Relaxed point defects in VP2O6 (C2/c)

Each is one defect in a periodic cell, named by the atoms that it adds and removes. Nearby atoms may have rearranged, and its site needn't be the most stable one. Unless it was free, the lattice is the bulk crystal's, which may come from another functional.

One V vacancy (O72P24V11, net moment 1.8 μB), relaxed in r2SCAN+U:
107
Lattice="-4.8869 0 8.9281 2.1537 0 17.7247 8.1174 12.552 17.6591" pbc="T T T"
O -0.111 0.655 5.799
V 2.299 3.74 6.634
P -0.338 0.08 7.112
O -0.268 1.166 8.311
P 0.862 1.977 9.049
O 0.252 3.142 9.699
O 1.342 0.93 10.174
O -4.197 0.462 11.566
P 3.217 4.085 11.611
O 1.905 4.821 11.763
O -1.827 1.112 12.039
O -0.532 3.181 12.505
P -1.212 2.053 13.161
V 1.619 6.261 13.31
O -0.046 1.084 13.733
O 3.664 6.304 13.975
O -2.168 2.282 14.286
O 1.027 4.873 14.746
P 0.013 0.099 14.976
V 3.372 7.892 15.466
P 0.742 4.294 16.065
O 5.442 7.707 16.113
O -0.236 0.755 16.269
O -0.598 3.607 16.25
O 1.889 3.254 16.413
O -2.847 2.198 17.045
O 3.091 6.349 17.005
O 0.774 5.382 17.224
P 2.369 2.207 17.538
V 5.119 6.259 17.656
V -0.828 2.092 17.758
P 1.944 6.17 17.98
O 3.499 3.018 18.276
O 1.19 1.985 18.47
O 7.201 11.512 18.499
O 1.331 7.354 18.592
O 2.373 5.127 19.095
O 4.614 7.7 19.092
O -1.421 3.429 19.246
O -1.058 0.577 19.265
P 3.568 4.104 19.475
V 0.931 0.444 19.953
P 4.301 8.257 20.417
O 3.009 9.01 20.598
O 3.342 3.529 20.788
O -0.492 5.139 20.788
O 5.506 9.215 20.835
O 0.511 1.902 21.229
O 6.462 11.497 21.208
O 0.574 7.328 21.379
O 4.283 7.117 21.543
O -1.61 3.1 21.782
P 5.891 10.342 21.907
P -0.044 6.131 21.964
P 5.457 6.394 22.339
P -0.444 2.131 22.354
O 1.093 5.294 22.693
O 7.065 9.619 22.704
O 4.721 10.529 22.845
O -1.125 1.003 23.01
O 4.886 5.239 23.038
O 5.842 7.521 23.411
O 0.171 3.072 23.476
O 2.157 9.045 23.564
O 2.541 3.722 23.949
P 1.15 4.24 23.903
V 4.456 12.108 24.359
P 1.861 8.436 24.864
O 0.603 4.841 25.137
O 6.481 11.892 25.063
O 3.049 7.421 25.206
O 6.734 9.036 25.154
O 4.146 5.224 25.747
O -1.908 1.042 25.816
O 4.176 10.564 25.916
O 1.878 9.519 26.044
P 3.473 6.388 26.353
V 6.229 10.477 26.59
P 2.988 10.348 26.821
O 4.583 7.217 27.13
O 2.285 6.172 27.258
O 3.412 9.315 27.968
O 5.859 11.895 28.037
O -0.02 4.844 28.111
O 5.906 9.029 28.133
P 4.6 8.3 28.31
V 2.006 4.628 28.815
P 5.311 12.496 29.272
O 4.304 7.691 29.61
O 1.74 6.207 30.329
O 7.684 10.432 30.271
O 5.368 11.442 30.482
P 6.505 10.605 31.21
O 5.887 9.408 31.795
O 6.953 11.597 32.387
O 9.443 11.915 32.483
O 3.452 7.726 32.576
P 2.16 8.479 32.758
O 4.088 11.609 34.079
O 5.13 9.382 34.582
P 4.517 10.566 35.194
O 5.687 11.354 35.95
O 3.37 10.387 36.169
P 5.719 12.442 37.11
V 3.089 8.844 37.709
O 5.434 11.863 38.428
V 4.842 10.475 39.864
